Relaxed surfaces of CrS2 (I-42d)

Miller indices refer to the conventional cell with roughly a = 5.2 Å, c = 9.3 Å. A slab's termination, or an adsorbate's site, needn't be the most stable one. Unless it was free, the lattice is the bulk crystal's, which may come from another functional.

A (112) slab (8 Cr and 16 S atoms, net moment 18 μB), relaxed in r2SCAN+rVV10 with the first 6 atoms held:
24
Lattice="6.1277 0 0 0 7.3372 0 0 0 25.9797" pbc="T T F"
S 3.796 0.034 13.017
S 0.732 1.801 13.017
S 3.836 3.635 12.963
S 0.772 5.537 12.963
Cr 1.735 0 13.724
Cr 4.799 1.834 13.724
S 1.916 0.402 7.513
S 4.982 1.448 7.509
Cr 3.696 0.352 8.919
Cr 0.63 1.506 8.914
S 5.893 3.629 9.906
S 2.824 5.57 9.893
S 5.709 0.006 10.22
S 2.647 1.871 10.201
Cr 3.795 3.735 10.756
Cr 0.731 5.47 10.751
S 4.553 5.394 15.371
S 4.666 1.939 15.912
S 1.702 7.226 15.903
S 1.469 3.735 16.61
Cr 5.456 3.86 16.592
Cr 2.841 5.503 16.723
S 4.262 4.288 18.475
S 3.707 6.246 18.628
